Relaxed structures from a DFT study of anatase TiO2 with 1 Y for Ti and 1 P for Ti in 8 formula units; lowest arrangement found, stress-free

They can include metastable forms, forms that only their symmetry keeps from distorting, and reference structures, such as a clean host or a free molecule. Many lattices were held, and may come from another functional. Learned potentials proposed many of the starting structures, and made any amorphous part.

A crystal, started in the anatase structure (16 O, 1 P, 6 Ti and 1 Y atoms), loosely relaxed in PBEsol with the lattice free:
24
Lattice="3.9134 3.7286 -0.1127 3.8919 -3.7073 0.0944 0.0217 0.2593 -10.3159" pbc="T T T"
Ti 0.123 0.172 -10.165
O 3.814 2.038 -10.052
O 3.91 -1.648 -9.921
O 4.001 0.252 -8.42
O 7.771 0.246 -8.329
Ti 3.73 2.072 -7.916
Ti 3.839 -1.525 -7.83
O 1.984 -1.571 -7.568
O 1.951 1.969 -7.625
O 3.978 2.127 -6.066
O 3.843 -1.292 -5.967
Ti 1.966 -1.619 -5.626
Y 5.84 -1.619 -5.161
O 6.054 0.516 -5.181
O 1.869 -0.123 -4.287
O 5.89 -1.152 -2.972
O 5.816 1.439 -2.629
Ti 1.956 -0.437 -2.47
P 6.28 0.041 -2.133
O 3.613 -0.059 -2.021
O 0.041 0.074 -1.983
O 5.873 -0.089 -0.628
O 1.877 -0.201 -0.337
Ti 3.755 -0.075 -0.105

A crystal, started in the anatase structure (Ti6YPO16), relaxed in PBEsol with the lattice free:
{"group": "Cm", "cell": {"a": 7.532, "b": 7.05, "c": 10.387, "beta": 97.5}, "sites": [["O", "2a", 0.0687, 0, 0.7944], ["O", "2a", 0.1388, 0.5, 0.0626], ["O", "2a", 0.1529, 0.5, 0.7939], ["O", "2a", 0.1825, 0, 0.063], ["O", "2a", 0.3217, 0.5, 0.4517], ["O", "2a", 0.3265, 0, 0.4361], ["O", "2a", 0.4337, 0, 0.1974], ["O", "2a", 0.4339, 0.5, 0.1989], ["O", "4b", 0.0672, 0.249, 0.5488], ["O", "4b", 0.182, 0.2525, 0.3093], ["O", "4b", 0.3411, 0.2174, 0.6885], ["O", "4b", 0.3919, 0.1886, 0.958], ["P", "2a", 0.4069, 0, 0.0372], ["Ti", "2a", 0.1851, 0, 0.246], ["Ti", "2a", 0.2056, 0.5, 0.2467], ["Ti", "4b", 0.0982, 0.2502, 0.7318], ["Ti", "4b", 0.3043, 0.2466, 0.498], ["Y", "2a", 0.394, 0.5, 0.9733]]}

A crystal, started in the anatase structure (Ti6YPO16), relaxed in r2SCAN+rVV10 with the lattice free:
{"group": "Cm", "cell": {"a": 7.543, "b": 7.05, "c": 10.377, "beta": 97.47}, "sites": [["O", "2a", 0.0692, 0, 0.7944], ["O", "2a", 0.1373, 0.5, 0.0624], ["O", "2a", 0.1533, 0.5, 0.7937], ["O", "2a", 0.1819, 0, 0.0629], ["O", "2a", 0.3215, 0.5, 0.4524], ["O", "2a", 0.3279, 0, 0.4363], ["O", "2a", 0.4325, 0, 0.1967], ["O", "2a", 0.4329, 0.5, 0.1997], ["O", "4b", 0.0684, 0.248, 0.5488], ["O", "4b", 0.1816, 0.2524, 0.3089], ["O", "4b", 0.3422, 0.2169, 0.6887], ["O", "4b", 0.391, 0.1873, 0.9583], ["P", "2a", 0.4061, 0, 0.0372], ["Ti", "2a", 0.1842, 0, 0.2457], ["Ti", "2a", 0.2043, 0.5, 0.2463], ["Ti", "4b", 0.0994, 0.2499, 0.7318], ["Ti", "4b", 0.3054, 0.2464, 0.4981], ["Y", "2a", 0.3933, 0.5, 0.9731]]}

A crystal, started in the anatase structure (Ti6YPO16), relaxed in LDA with the lattice free:
{"group": "Cm", "cell": {"a": 7.448, "b": 7.007, "c": 10.253, "beta": 97.29}, "sites": [["O", "2a", 0.0681, 0, 0.7958], ["O", "2a", 0.1384, 0.5, 0.0616], ["O", "2a", 0.1543, 0.5, 0.7954], ["O", "2a", 0.1833, 0, 0.0616], ["O", "2a", 0.3227, 0.5, 0.4502], ["O", "2a", 0.3292, 0, 0.4348], ["O", "2a", 0.4329, 0.5, 0.1983], ["O", "2a", 0.4334, 0, 0.1971], ["O", "4b", 0.0676, 0.2486, 0.5498], ["O", "4b", 0.179, 0.252, 0.31], ["O", "4b", 0.3408, 0.2163, 0.6892], ["O", "4b", 0.3926, 0.1887, 0.9543], ["P", "2a", 0.4075, 0, 0.0351], ["Ti", "2a", 0.185, 0, 0.2466], ["Ti", "2a", 0.2043, 0.5, 0.2485], ["Ti", "4b", 0.0976, 0.2506, 0.7348], ["Ti", "4b", 0.3056, 0.2463, 0.498], ["Y", "2a", 0.3942, 0.5, 0.9728]]}
